Relaxed structures from a DFT study of the Al vacancy at the threading mixed (a+c) dislocation in AlN (P63mc)

They can include metastable forms and reference structures, such as a clean host or a free molecule. Learned potentials proposed many of the starting structures, and made any amorphous part.

The defect in the dipole's cell (Al335N336, charge -2, net moment 1 μB), relaxed in r2SCAN:
671
Lattice="18.421 -18.8895 1.8583 18.7425 18.8895 -2.6399 0 0 9.9566" pbc="T T T"
N 21.324 8.98 -1.507
N 16.706 11.745 -1.47
N 22.898 11.654 -1.54
Al 27.56 7.166 -1.384
N 19.832 11.697 -1.423
N 15.286 14.511 -1.37
Al 25.96 9.832 -1.254
N 18.457 14.42 -1.258
N 21.552 14.376 -1.288
Al 13.5 9.949 -1.141
Al 26.156 4.581 -0.973
Al 15.118 7.205 -0.988
Al 24.469 7.202 -1.036
Al 22.89 9.871 -0.984
Al 24.475 12.517 -1.021
N 20.374 17.098 -0.995
N 17.294 17.154 -0.99
Al 18.273 7.214 -0.867
Al 21.389 7.2 -0.882
Al 16.659 9.924 -0.934
Al 19.795 9.896 -0.881
Al 15.135 12.666 -0.935
Al 16.849 4.513 -0.78
Al 23.089 4.514 -0.797
Al 18.3 12.603 -0.797
Al 21.411 12.571 -0.823
Al 34.469 1.007 -0.689
Al 27.949 2.02 -0.667
Al 19.986 4.516 -0.74
Al 31.391 1.269 -0.616
Al 18.698 1.816 -0.554
Al 21.797 1.818 -0.562
Al 24.891 1.853 -0.607
N 31.681 4.744 -0.592
Al 16.938 15.338 -0.619
Al 20.061 15.285 -0.591
Al 29.591 -0.517 -0.491
Al 23.605 -0.875 -0.342
Al 26.685 -0.794 -0.343
Al 18.887 18.011 -0.303
Al 33.193 3.762 -0.235
Al 25.472 -3.555 -0.078
Al 9.449 0.494 -0.099
N 30.39 -4.275 0.007
Al 6.549 0.789 0.03
Al 3.483 0.871 0.036
N 7.074 4.432 -0.028
Al 27.196 -6.229 0.208
Al 13.156 -3.707 0.227
Al 28.672 -3.409 0.169
N 8.827 7.109 0.303
Al 5.409 3.544 0.366
N 10.366 4.288 0.475
N 27.461 7.209 0.497
N 10.405 9.92 0.471
Al 30.358 -6.117 0.564
N 8.718 -4.707 0.622
Al 8.605 3.439 0.586
N 25.908 9.869 0.63
Al 11.77 -6.421 0.701
Al 7.181 6.215 0.693
N 11.968 7.122 0.661
N 7.18 -7.302 0.801
N 29.177 4.51 0.791
N 13.524 9.947 0.777
Al 10.291 -3.818 0.878
N 32.641 -1.575 0.914
N 26.057 4.569 0.899
Al 29.045 6.394 0.947
N 15.137 7.197 0.925
N 24.435 7.208 0.854
N 22.86 9.886 0.909
N 24.417 12.557 0.868
Al 10.265 -9.052 0.977
N 13.695 4.426 0.973
Al 10.357 6.13 1.043
N 18.282 7.208 1.038
N 21.382 7.198 1.014
Al 27.482 8.985 1.049
N 16.67 9.925 0.974
N 19.788 9.903 1.02
N 15.155 12.671 0.974
Al 32.21 -3.385 1.096
N 16.872 4.496 1.129
N 23.072 4.501 1.099
N 18.288 12.618 1.106
N 21.376 12.594 1.074
Al 8.757 -6.428 1.203
N 5.823 -4.581 1.16
N 34.51 1.029 1.211
N 27.989 1.935 1.204
N 19.996 4.503 1.161
Al 11.938 8.977 1.206
N 29.595 -0.789 1.307
N 31.443 1.331 1.283
N 12.522 1.639 1.334
N 15.623 1.766 1.332
N 18.722 1.799 1.35
N 21.818 1.799 1.34
N 24.92 1.823 1.3
N 20.012 15.316 1.311
N 16.903 15.353 1.287
Al 13.563 6.265 1.427
Al 26.004 6.345 1.375
Al 24.421 8.986 1.399
Al 13.516 11.788 1.37
N 7.793 -1.972 1.478
Al 12.18 3.449 1.544
Al 27.574 3.703 1.463
Al 15.081 9.026 1.47
Al 22.918 11.655 1.548
N 4.712 -1.837 1.589
N 14.38 -0.99 1.636
N 17.454 -0.919 1.582
N 20.537 -0.91 1.558
N 23.621 -0.901 1.557
N 26.689 -0.85 1.557
Al 34.246 -0.798 1.579
N 33.268 3.799 1.636
Al 16.725 6.315 1.614
Al 22.948 6.303 1.584
Al 18.229 9.014 1.596
Al 21.343 8.99 1.574
Al 16.692 11.73 1.598
N 18.841 18.048 1.596
N 22.293 -14.384 1.686
N 19.157 -14.343 1.681
Al 7.412 -3.762 1.703
N 11.38 -1.222 1.708
Al 15.333 3.583 1.731
Al 24.642 3.634 1.718
Al 19.855 6.31 1.661
Al 19.832 11.689 1.655
Al 15.251 14.462 1.685
N 16.056 -14.283 1.795
N 20.904 -11.688 1.844
N 19.246 -3.617 1.764
N 22.348 -3.618 1.756
N 25.482 -3.596 1.833
Al 31.261 -0.495 1.776
N 9.416 0.531 1.758
Al 18.468 3.612 1.8
Al 21.574 3.609 1.792
Al 18.435 14.394 1.814
Al 21.541 14.358 1.793
Al 18.82 -17.973 1.907
N 17.796 -11.653 1.914
N 24.06 -11.729 1.921
N 19.412 -8.996 1.935
N 22.535 -9.018 1.929
N 17.834 -6.313 1.949
N 20.933 -6.318 1.877
N 24.061 -6.319 1.931
N 16.176 -3.635 1.864
N 6.548 0.823 1.918
N 3.5 0.898 1.935
Al 29.759 1.961 1.949
Al 33.054 1.991 1.944
Al 4.398 -3.647 1.969
Al 14.13 0.831 2.013
Al 17.21 0.896 2.007
Al 20.305 0.904 2.004
Al 23.413 0.918 1.984
Al 26.555 0.979 1.953
N 30.026 3.928 1.991
N 14.707 -11.613 2.145
N 16.319 -8.987 2.089
N 25.686 -9.025 2.063
N 27.211 -6.27 2.119
N 13.147 -3.742 2.096
N 28.664 -3.523 2.081
Al 17.263 17.116 2.082
Al 20.349 17.071 2.079
Al 17.581 -15.252 2.228
Al 20.691 -15.294 2.176
N 14.769 -6.339 2.163
Al 19.027 -1.804 2.224
Al 22.117 -1.799 2.212
Al 25.216 -1.763 2.234
Al 28.324 -1.658 2.248
Al 6.349 -1.02 2.249
Al 11.165 0.56 2.181
Al 15.954 -1.824 2.287
Al 9.555 -1.594 2.312
Al 3.231 -0.925 2.313
N 5.43 3.579 2.274
Al 19.335 -12.586 2.404
Al 22.45 -12.615 2.402
N 13.25 -8.97 2.411
Al 20.816 -4.507 2.387
Al 23.94 -4.494 2.423
Al 12.914 -1.946 2.395
Al 31.739 4.593 2.436
Al 16.255 -12.547 2.543
Al 20.965 -9.905 2.491
Al 19.394 -7.204 2.512
Al 22.5 -7.21 2.498
N 30.406 -6.141 2.484
Al 17.736 -4.51 2.451
N 8.617 3.458 2.477
N 11.672 -11.571 2.623
Al 17.874 -9.888 2.575
Al 24.093 -9.927 2.552
Al 25.643 -7.196 2.616
N 11.706 -6.345 2.579
Al 14.706 -4.549 2.639
Al 27.111 -4.427 2.587
Al 8.185 1.6 2.618
Al 5.102 1.743 2.633
Al 2.016 1.802 2.625
N 7.21 6.238 2.603
Al 16.329 -7.21 2.665
N 10.126 -3.638 2.714
Al 14.811 -9.872 2.821
Al 27.241 -9.941 2.756
N 28.928 6.44 2.802
Al 13.215 -12.52 2.898
N 10.193 -8.993 2.855
Al 28.798 -7.116 2.879
N 27.414 8.991 2.937
Al 13.286 -7.207 2.988
N 32.155 -3.433 2.975
Al 7.083 4.383 3.033
N 10.415 6.138 2.966
N 8.688 -6.354 3.084
Al 11.673 -4.538 3.062
Al 30.405 -4.294 3.071
N 11.972 8.967 3.124
Al 11.778 -9.849 3.24
N 27.469 3.677 3.31
N 13.59 6.252 3.339
N 25.941 6.317 3.269
N 24.376 8.972 3.289
N 13.543 11.792 3.289
Al 10.257 -7.246 3.445
N 12.151 3.47 3.436
Al 28.969 4.717 3.436
Al 8.799 7.094 3.363
N 15.098 9.023 3.382
N 22.896 11.661 3.439
N 34.206 -0.769 3.474
N 16.72 6.303 3.52
N 22.9 6.282 3.48
N 18.226 9.012 3.5
N 21.32 8.983 3.471
Al 10.378 9.919 3.532
N 16.707 11.742 3.508
N 7.285 -3.662 3.579
N 31.255 -0.516 3.65
N 15.312 3.567 3.64
N 24.568 3.602 3.615
Al 10.419 4.305 3.559
N 19.828 6.294 3.562
Al 27.483 7.273 3.638
N 19.832 11.698 3.555
N 15.294 14.498 3.602
Al 8.853 -4.606 3.743
N 18.434 3.589 3.705
N 21.522 3.58 3.693
Al 11.948 7.131 3.721
Al 25.942 9.871 3.728
N 18.458 14.419 3.72
N 21.55 14.378 3.69
N 18.847 -17.948 3.809
N 33.064 2.03 3.821
Al 13.499 9.947 3.838
Al 7.23 -7.26 3.891
N 4.323 -3.603 3.862
N 14.111 0.804 3.913
N 17.179 0.866 3.908
N 20.264 0.874 3.906
N 23.363 0.882 3.885
N 26.501 0.969 3.858
N 29.691 1.638 3.875
Al 24.443 7.216 3.942
Al 32.6 -1.653 3.962
Al 13.662 4.459 4.035
Al 15.118 7.207 3.991
Al 16.659 9.923 4.045
Al 22.882 9.879 3.996
Al 24.468 12.532 3.962
Al 15.138 12.659 4.043
N 17.289 17.149 3.986
N 20.372 17.097 3.982
N 20.713 -15.265 4.08
N 17.609 -15.222 4.124
N 18.989 -1.835 4.125
N 22.081 -1.829 4.114
N 25.182 -1.792 4.136
N 28.279 -1.647 4.135
N 11.149 0.596 4.062
Al 26.076 4.59 4.055
Al 18.27 7.215 4.112
Al 21.38 7.204 4.097
Al 19.793 9.898 4.098
N 15.914 -1.86 4.187
N 9.424 -1.36 4.212
N 6.27 -0.956 4.154
N 3.173 -0.88 4.214
Al 16.847 4.515 4.199
Al 19.975 4.517 4.24
Al 23.05 4.523 4.192
Al 18.299 12.603 4.181
Al 21.408 12.574 4.156
N 19.342 -12.561 4.301
N 22.465 -12.59 4.305
Al 5.842 -4.595 4.254
N 17.7 -4.536 4.346
N 20.791 -4.527 4.288
N 23.927 -4.512 4.332
N 12.886 -2.012 4.278
Al 34.507 0.975 4.293
Al 31.503 1.205 4.332
Al 27.922 2.116 4.317
N 16.256 -12.514 4.431
N 20.965 -9.893 4.392
N 19.376 -7.209 4.409
N 22.496 -7.214 4.402
Al 12.514 1.684 4.409
Al 15.599 1.79 4.401
Al 18.698 1.816 4.423
Al 21.797 1.817 4.414
Al 24.888 1.853 4.363
N 31.72 4.573 4.376
Al 16.94 15.334 4.361
Al 20.059 15.285 4.388
Al 17.362 -17.038 4.52
N 17.862 -9.876 4.468
N 24.106 -9.917 4.461
N 25.656 -7.2 4.53
N 14.657 -4.585 4.525
N 27.116 -4.435 4.503
Al 29.579 -0.414 4.498
N 8.121 1.674 4.51
N 1.978 1.844 4.525
N 5.058 1.794 4.534
N 16.295 -7.221 4.556
Al 7.738 -2.029 4.562
Al 20.516 -0.892 4.636
Al 23.606 -0.877 4.637
Al 26.678 -0.788 4.638
N 14.78 -9.871 4.708
N 27.269 -9.947 4.674
Al 4.689 -1.866 4.66
Al 11.284 -1.194 4.698
Al 14.338 -0.953 4.724
Al 17.428 -0.897 4.661
Al 33.332 3.705 4.686
Al 18.884 18.01 4.676
Al 19.196 -14.374 4.757
Al 22.317 -14.416 4.758
N 13.177 -12.489 4.787
N 28.828 -7.132 4.799
Al 19.231 -3.6 4.842
Al 22.331 -3.598 4.83
Al 16.122 -14.314 4.864
Al 20.919 -11.702 4.92
N 13.237 -7.23 4.87
N 11.601 -4.619 4.946
Al 16.169 -3.61 4.947
Al 25.464 -3.554 4.906
Al 9.443 0.487 4.863
N 7.077 4.426 4.948
Al 17.827 -11.67 4.995
Al 24.058 -11.743 4.989
Al 19.422 -8.995 5.014
Al 22.531 -9.015 5.002
Al 17.838 -6.301 5.031
Al 20.926 -6.305 4.954
Al 24.047 -6.3 5.003
N 30.386 -4.29 4.969
Al 6.546 0.782 5.009
Al 3.486 0.868 5.015
N 11.729 -9.854 5.118
Al 25.669 -9.02 5.131
Al 28.664 -3.443 5.117
Al 14.766 -11.655 5.235
Al 16.347 -8.991 5.176
Al 27.191 -6.233 5.19
Al 13.166 -3.681 5.195
N 10.195 -7.271 5.32
Al 14.793 -6.319 5.259
Al 5.413 3.541 5.344
N 28.962 4.678 5.274
N 8.829 7.109 5.282
N 10.364 4.282 5.448
N 10.406 9.924 5.449
Al 13.303 -8.979 5.506
Al 30.357 -6.12 5.541
Al 30.461 3.723 5.475
N 27.466 7.249 5.516
N 8.728 -4.64 5.611
Al 8.607 3.438 5.56
N 11.967 7.12 5.64
N 25.908 9.877 5.614
Al 11.769 -11.588 5.735
Al 11.759 -6.36 5.661
Al 7.184 6.213 5.67
N 7.172 -7.267 5.773
N 24.435 7.205 5.827
N 13.523 9.948 5.756
N 32.625 -1.606 5.867
N 26.136 4.55 5.944
Al 29.05 6.379 5.912
N 15.135 7.194 5.905
N 22.861 9.886 5.888
N 24.417 12.561 5.851
Al 10.249 -9.006 5.951
Al 10.283 -3.833 6.004
N 13.69 4.414 5.954
Al 10.358 6.125 6.02
N 18.282 7.206 6.017
N 21.384 7.197 5.994
Al 27.486 9.008 6.049
N 16.67 9.924 5.953
N 19.787 9.903 5.998
N 15.157 12.671 5.954
N 5.821 -4.569 6.138
Al 32.223 -3.415 6.071
N 16.871 4.494 6.108
N 19.998 4.502 6.142
N 23.081 4.505 6.084
N 18.288 12.619 6.084
N 21.376 12.595 6.053
Al 8.747 -6.393 6.177
N 34.517 1.022 6.195
N 31.513 1.292 6.192
N 27.974 2.028 6.2
Al 11.938 8.977 6.185
N 12.523 1.611 6.317
N 15.62 1.759 6.307
N 18.72 1.798 6.327
N 21.815 1.799 6.316
N 24.901 1.824 6.258
Al 13.517 11.791 6.349
N 20.01 15.318 6.29
N 16.903 15.358 6.268
N 17.332 -17 6.416
N 7.769 -1.945 6.443
N 29.545 -0.473 6.351
Al 13.56 6.259 6.407
Al 26.009 6.349 6.354
Al 15.08 9.025 6.449
Al 24.422 8.984 6.377
N 20.533 -0.91 6.537
N 23.618 -0.897 6.536
N 26.673 -0.813 6.522
Al 12.179 3.431 6.536
Al 22.917 11.655 6.527
N 4.708 -1.832 6.563
N 11.281 -1.344 6.585
N 14.34 -1.003 6.627
N 17.441 -0.922 6.563
Al 34.243 -0.802 6.555
Al 27.789 3.837 6.587
N 33.351 3.78 6.565
Al 16.724 6.314 6.593
Al 19.856 6.31 6.641
Al 22.952 6.305 6.569
Al 18.229 9.013 6.575
Al 21.344 8.99 6.554
Al 16.692 11.73 6.578
Al 19.831 11.689 6.634
N 18.842 18.052 6.574
N 22.301 -14.385 6.663
N 16.11 -14.28 6.748
N 19.177 -14.343 6.655
Al 7.389 -3.731 6.695
N 19.245 -3.618 6.742
N 22.349 -3.617 6.735
Al 31.309 -0.52 6.745
N 9.429 0.555 6.721
Al 15.334 3.577 6.711
Al 24.67 3.633 6.682
Al 15.253 14.463 6.669
N 20.911 -11.686 6.822
N 16.173 -3.638 6.84
N 25.488 -3.579 6.814
Al 18.47 3.611 6.779
Al 21.581 3.609 6.772
Al 18.434 14.396 6.794
Al 21.539 14.359 6.773
Al 18.834 -17.98 6.887
N 17.807 -11.654 6.888
N 24.064 -11.728 6.899
N 19.415 -8.996 6.912
N 22.539 -9.015 6.907
N 17.835 -6.316 6.927
N 20.935 -6.317 6.856
N 24.065 -6.313 6.909
Al 4.391 -3.641 6.948
N 6.556 0.828 6.904
N 3.504 0.899 6.915
Al 26.529 1.024 6.912
Al 33.049 1.999 6.948
N 25.69 -9.018 7.043
N 28.684 -3.457 7.009
Al 14.136 0.826 7.005
Al 17.209 0.894 6.988
Al 20.303 0.905 6.982
Al 23.408 0.923 6.963
Al 29.686 1.522 6.97
N 14.725 -11.648 7.119
N 16.323 -8.997 7.067
N 14.776 -6.348 7.143
N 27.22 -6.246 7.1
N 13.144 -3.769 7.065
Al 17.268 17.128 7.063
Al 20.346 17.075 7.059
Al 17.618 -15.258 7.201
Al 20.704 -15.295 7.154
Al 19.021 -1.805 7.203
Al 22.115 -1.797 7.191
Al 25.216 -1.746 7.216
Al 28.305 -1.594 7.19
Al 6.322 -1.008 7.245
Al 11.182 0.52 7.159
Al 15.937 -1.83 7.269
Al 9.418 -1.362 7.256
Al 3.226 -0.923 7.292
N 30.407 3.53 7.269
N 5.433 3.582 7.252
Al 19.345 -12.586 7.381
Al 22.455 -12.615 7.38
N 13.263 -8.989 7.385
Al 17.735 -4.512 7.43
Al 20.817 -4.506 7.366
Al 23.946 -4.487 7.402
Al 12.857 -1.982 7.385
N 8.618 3.462 7.449
Al 16.282 -12.557 7.526
Al 20.969 -9.904 7.469
Al 24.096 -9.924 7.53
Al 19.397 -7.204 7.49
Al 22.504 -7.207 7.476
N 11.721 -6.375 7.534
N 30.406 -6.128 7.466
Al 31.918 4.572 7.55
N 11.708 -11.596 7.597
Al 17.881 -9.891 7.553
Al 16.333 -7.219 7.646
Al 25.65 -7.184 7.594
Al 14.708 -4.557 7.623
Al 27.136 -4.388 7.561
Al 8.189 1.616 7.614
Al 5.103 1.748 7.614
Al 2.017 1.803 7.605
N 7.211 6.239 7.58
Al 27.242 -9.939 7.735
Al 13.241 -12.56 7.849
Al 14.817 -9.895 7.796
N 10.206 -9.002 7.829
N 10.161 -3.701 7.781
N 29.024 6.209 7.81
Al 28.801 -7.109 7.859
N 32.164 -3.44 7.95
N 10.416 6.136 7.944
N 27.444 8.93 7.929
Al 13.294 -7.231 7.962
Al 7.084 4.386 8.014
N 8.687 -6.371 8.054
Al 11.71 -4.601 8.087
Al 30.424 -4.281 8.066
N 11.973 8.967 8.102
Al 11.79 -9.87 8.217
N 25.959 6.304 8.23
N 13.589 6.247 8.318
Al 8.801 7.095 8.341
N 24.382 8.956 8.265
N 13.544 11.795 8.266
Al 10.265 -7.254 8.421
N 34.218 -0.755 8.449
N 12.145 3.455 8.42
N 15.098 9.022 8.36
N 27.745 3.75 8.499
Al 10.423 4.306 8.543
N 16.722 6.301 8.499
N 19.834 6.293 8.541
N 22.916 6.277 8.463
N 18.227 9.012 8.479
Al 10.379 9.919 8.51
N 7.279 -3.654 8.559
N 31.299 -0.522 8.61
N 15.315 3.561 8.618
N 24.625 3.592 8.571
Al 8.829 -4.63 8.73
N 18.441 3.589 8.683
N 21.542 3.581 8.671
Al 11.949 7.13 8.699
N 18.852 -17.951 8.788
N 4.319 -3.6 8.84
N 26.468 0.972 8.818
N 29.567 1.325 8.841
N 32.998 2.064 8.835
Al 29.555 4.429 8.758
Al 7.229 -7.258 8.878
N 14.118 0.794 8.898
N 17.18 0.865 8.887
N 20.265 0.876 8.885
N 23.361 0.889 8.868
Al 32.632 -1.632 8.969
N 11.173 0.51 9.028
Al 13.662 4.45 9.014
N 20.722 -15.265 9.059
N 17.635 -15.226 9.099
N 18.987 -1.835 9.102
N 22.08 -1.828 9.092
N 25.178 -1.789 9.118
N 28.237 -1.682 9.061
N 9.308 -1.238 9.107
N 6.246 -0.952 9.144
Al 5.838 -4.59 9.237
N 15.907 -1.866 9.164
N 3.166 -0.877 9.193
N 19.352 -12.562 9.279
N 22.469 -12.589 9.284
N 17.702 -4.536 9.324
N 20.793 -4.526 9.267
N 23.931 -4.511 9.31
N 12.856 -2.042 9.262
N 16.281 -12.523 9.414
N 17.868 -9.878 9.446
N 20.968 -9.892 9.37
N 24.108 -9.916 9.438
N 19.378 -7.209 9.387
N 22.498 -7.213 9.38
Al 12.502 1.639 9.395
Al 15.6 1.785 9.385
Al 17.363 -17.04 9.498
N 16.299 -7.226 9.535
N 25.659 -7.197 9.507
N 14.662 -4.596 9.507
N 27.134 -4.429 9.479
N 8.13 1.702 9.503
N 1.971 1.846 9.503
N 5.056 1.799 9.511
Al 7.726 -2.018 9.556
Al 4.677 -1.864 9.647
Al 17.422 -0.9 9.637
Al 20.515 -0.891 9.613
Al 19.207 -14.375 9.739
Al 22.32 -14.414 9.738
N 13.229 -12.529 9.71
N 14.794 -9.888 9.68
N 27.27 -9.947 9.652
Al 14.313 -0.971 9.694
N 13.248 -7.277 9.846
N 28.832 -7.131 9.777
Al 19.232 -3.599 9.82
Al 22.333 -3.597 9.807
Al 11.17 -1.363 9.761
Al 16.155 -14.322 9.858
Al 20.923 -11.7 9.9
Al 20.927 -6.304 9.932
N 11.67 -4.742 9.935
Al 16.167 -3.613 9.925
Al 17.838 -11.669 9.977
Al 24.059 -11.742 9.967
Al 19.425 -8.994 9.993
Al 22.533 -9.014 9.98
Al 17.839 -6.302 10.009
Al 24.049 -6.299 9.981
N 11.74 -9.916 10.096
Al 25.67 -9.019 10.108
Al 14.78 -11.667 10.209
Al 16.35 -8.995 10.153
Al 14.788 -6.333 10.233
N 10.203 -7.321 10.3
Al 13.308 -9.017 10.483
Al 11.799 -11.672 10.7
N 17.313 -16.993 11.394
